Relaxed structures: P4/nmm Bi2OS2(001) on I4mm BaSrTi2O6(110) [perovskite (100)]

2 cells of Bi2OS2(001) on 1 of BaSrTi2O6(110), with [1-10] along [1-11]; the film is strained by +0.3% and −0.2% in the plane and +0.1% along its normal. The learned potential PET-MAD placed the film on the substrate, for up to three pairs of terminations. DFT then relaxed up to 6 Å on each side of the interface, with the rest of the substrate held and the rest of the film rigid, and the same atoms of each slab alone.

The strained slab of P4/nmm Bi2OS2(001) alone (16 Bi, 8 O and 16 S atoms), relaxed in r2SCAN+rVV10:
40
Lattice="5.5915 0 0 -0.0288 5.5914 0 0 0 38.4" pbc="T T F"
S 2.741 0.025 6.836
S 5.541 2.834 6.828
Bi 5.512 0.05 7.164
Bi 2.689 2.853 7.162
S 2.713 2.839 9.649
S 5.521 0.042 9.65
Bi 2.725 0.044 10.979
Bi 5.507 2.84 10.979
O 1.319 1.44 12.232
O 4.116 1.44 12.236
O 1.306 4.236 12.236
O 4.101 4.236 12.232
Bi 5.527 0.045 13.489
Bi 2.717 2.841 13.489
S 2.727 0.042 14.839
S 5.508 2.837 14.839
Bi 2.726 0.041 17.343
Bi 5.507 2.837 17.343
S 5.519 0.042 17.708
S 2.709 2.838 17.708
S 2.726 0.045 20.688
S 5.507 2.841 20.688
Bi 5.522 0.041 21.053
Bi 2.712 2.837 21.053
S 5.521 0.043 23.557
S 2.711 2.839 23.557
Bi 2.725 0.044 24.912
Bi 5.507 2.84 24.912
O 1.319 1.44 26.166
O 4.116 1.44 26.169
O 1.306 4.236 26.169
O 4.101 4.236 26.166
Bi 5.527 0.045 27.422
Bi 2.717 2.841 27.422
S 2.725 0.042 28.751
S 5.507 2.838 28.751
Bi 2.714 0.043 31.238
Bi 5.496 2.838 31.238
S 5.526 0.047 31.572
S 2.716 2.843 31.572

The interface (5 Ba, 16 Bi, 38 O, 16 S, 5 Sr and 10 Ti atoms), relaxed in r2SCAN+rVV10:
90
Lattice="5.5915 0 0 -0.0288 5.5914 0 0 0 60.48" pbc="T T F"
O 1.266 4.208 7.546
O 4.052 1.434 7.552
O 1.283 1.476 7.559
O 4.03 4.243 7.564
Ti 2.86 0.03 7.665
Ti 0.057 2.826 7.662
Sr 2.8 2.828 9.386
O 2.732 0.042 9.523
Ba 5.584 0.033 9.465
O 5.501 2.837 9.522
Ti 2.846 0.019 11.516
O 1.296 1.448 11.507
O 4.104 1.436 11.489
Ti 0.034 2.813 11.515
O 1.292 4.233 11.504
O 4.089 4.256 11.495
O 2.739 0.049 13.461
Sr 5.584 0.007 13.461
Ba 2.758 2.819 13.461
O 5.528 2.852 13.461
O 1.331 1.457 15.433
O 4.134 1.45 15.438
Ti -0.013 2.795 15.433
O 1.324 4.246 15.428
O 4.112 4.253 15.433
Ti 2.768 5.59 15.433
Ba 5.568 0.024 17.404
O 2.747 0.056 17.404
Sr 2.774 2.803 17.404
O 5.521 2.845 17.404
O 1.331 1.457 19.376
O 4.134 1.45 19.371
Ti -0.013 2.795 19.376
O 1.324 4.246 19.381
O 4.112 4.253 19.376
Ti 2.768 5.59 19.376
O 2.739 0.045 21.34
Sr 5.58 0.012 21.314
Ba 2.756 2.822 21.315
O 5.532 2.851 21.34
O 1.34 1.444 23.325
O 4.145 1.439 23.318
O 1.335 4.234 23.33
O 4.126 4.245 23.324
Ti 2.786 0.015 23.358
Ti 5.566 2.809 23.358
Sr 2.764 2.817 25.027
Ba 5.566 0.029 25.22
O 2.758 0.057 25.284
O 5.518 2.834 25.283
S 2.745 2.837 28.102
Bi 2.761 0.041 28.386
S 5.558 0.04 28.392
Bi 5.54 2.835 28.387
S 2.764 0.042 30.884
S 5.542 2.836 30.885
Bi 5.559 0.042 32.237
Bi 2.748 2.838 32.237
O 1.358 1.438 33.494
O 4.153 1.438 33.49
O 1.342 4.234 33.49
O 4.139 4.234 33.494
Bi 2.769 0.043 34.747
Bi 5.551 2.839 34.747
S 5.56 0.04 36.097
S 2.75 2.836 36.097
Bi 5.559 0.039 38.601
Bi 2.749 2.835 38.601
S 2.761 0.041 38.966
S 5.542 2.836 38.966
S 5.559 0.044 41.946
S 2.749 2.839 41.946
Bi 2.764 0.039 42.311
Bi 5.545 2.835 42.311
S 2.763 0.042 44.815
S 5.544 2.837 44.815
Bi 5.559 0.042 46.17
Bi 2.748 2.838 46.17
O 1.358 1.438 47.427
O 4.153 1.438 47.424
O 1.342 4.234 47.424
O 4.139 4.234 47.427
Bi 2.769 0.043 48.68
Bi 5.551 2.839 48.68
S 5.559 0.04 50.009
S 2.749 2.836 50.009
Bi 5.548 0.041 52.496
Bi 2.737 2.837 52.496
S 2.768 0.045 52.83
S 5.549 2.841 52.83
